Relaxed surfaces of Sc3GeSe2 (Immm)

Miller indices refer to the conventional cell with roughly a = 3.9 Å, b = 5.5 Å, c = 11.7 Å. A slab's termination, or an adsorbate's site, needn't be the most stable one. Unless it was free, the lattice is the bulk crystal's, which may come from another functional.

A (103) slab (5 Ge, 15 Sc and 10 Se atoms), relaxed in r2SCAN:
30
Lattice="5.4658 0 0 -2.7329 8.2482 0 0 0 26.0512" pbc="T T F"
Se 2.733 0 7.423
Ge 0 2.802 7.387
Se 2.733 5.554 7.459
Sc 0 0.119 7.712
Sc 2.733 2.788 7.664
Sc 0 5.431 7.695
Sc 0 2.714 10.189
Ge 0 0.05 10.301
Sc 2.733 0.055 10.269
Se 2.733 2.823 10.312
Se 0 5.522 10.306
Sc 2.733 5.623 10.337
Sc 0 0.004 12.966
Se 0 2.797 12.996
Sc 0 5.567 13.026
Ge 2.733 5.567 13.026
Se 2.733 0.088 13.056
Sc 2.733 2.881 13.086
Se 0 0.063 15.74
Sc 2.733 5.511 15.714
Se 0 5.612 15.746
Sc 0 2.831 15.782
Ge 2.733 2.836 15.75
Sc 2.733 0.171 15.863
Sc 2.733 2.767 18.34
Sc 0 0.097 18.388
Sc 0 5.702 18.357
Se 0 2.885 18.628
Se 2.733 5.58 18.592
Ge 2.733 0.084 18.664

A (010) slab (5 Ge, 15 Sc and 10 Se atoms), relaxed in r2SCAN:
30
Lattice="3.8762 0 0 0 11.7007 0 0 0 25.8317" pbc="T T F"
Se 1.938 1.938 7.323
Se 1.938 9.763 7.323
Ge 1.938 5.85 7.358
Sc 0 4.011 7.573
Sc 0 7.69 7.573
Sc 0 0 7.672
Ge 0 0 10.23
Sc 1.938 1.852 10.179
Se 0 3.87 10.195
Sc 1.938 5.85 10.191
Se 0 7.83 10.195
Sc 1.938 9.849 10.179
Sc 0 0 12.916
Se 1.938 1.971 12.916
Sc 0 3.999 12.916
Ge 1.938 5.85 12.916
Sc 0 7.702 12.916
Se 1.938 9.73 12.916
Ge 0 0 15.601
Se 0 3.87 15.637
Sc 1.938 5.85 15.64
Se 0 7.83 15.637
Sc 1.938 1.852 15.653
Sc 1.938 9.849 15.653
Sc 0 0 18.159
Sc 0 4.011 18.259
Sc 0 7.69 18.259
Se 1.938 1.938 18.509
Ge 1.938 5.85 18.474
Se 1.938 9.763 18.509

A (105) slab (6 Ge, 18 Sc and 12 Se atoms), relaxed in r2SCAN:
36
Lattice="5.4658 0 0 -2.7329 11.3196 0 0 0 26.2982" pbc="T T F"
Se 0 6.846 7.366
Sc 2.733 7.033 7.677
Ge 2.733 9.56 8.056
Sc 0 9.416 8.316
Se 2.733 0.789 8.753
Sc 0 0.669 9.027
Se 0 3.373 9.354
Sc 2.733 3.352 9.694
Sc 0 6.031 10.035
Ge 2.733 6.031 10.086
Sc 2.733 8.666 10.742
Se 0 8.726 10.878
Se 0 0.024 11.547
Sc 2.733 0.126 11.535
Sc 0 2.749 12.117
Ge 2.733 2.725 12.192
Sc 2.733 5.361 12.706
Se 0 5.426 12.811
Se 2.733 8.033 13.487
Sc 0 8.099 13.592
Ge 0 10.734 14.107
Sc 2.733 10.71 14.181
Sc 2.733 2.014 14.763
Se 0 2.116 14.752
Se 2.733 4.734 15.42
Sc 0 4.793 15.556
Ge 0 7.428 16.212
Sc 2.733 7.428 16.264
Sc 0 10.108 16.604
Se 2.733 10.086 16.944
Sc 0 1.471 17.271
Se 2.733 1.35 17.545
Sc 2.733 4.043 17.982
Ge 0 3.899 18.242
Sc 0 6.427 18.622
Se 2.733 6.613 18.932
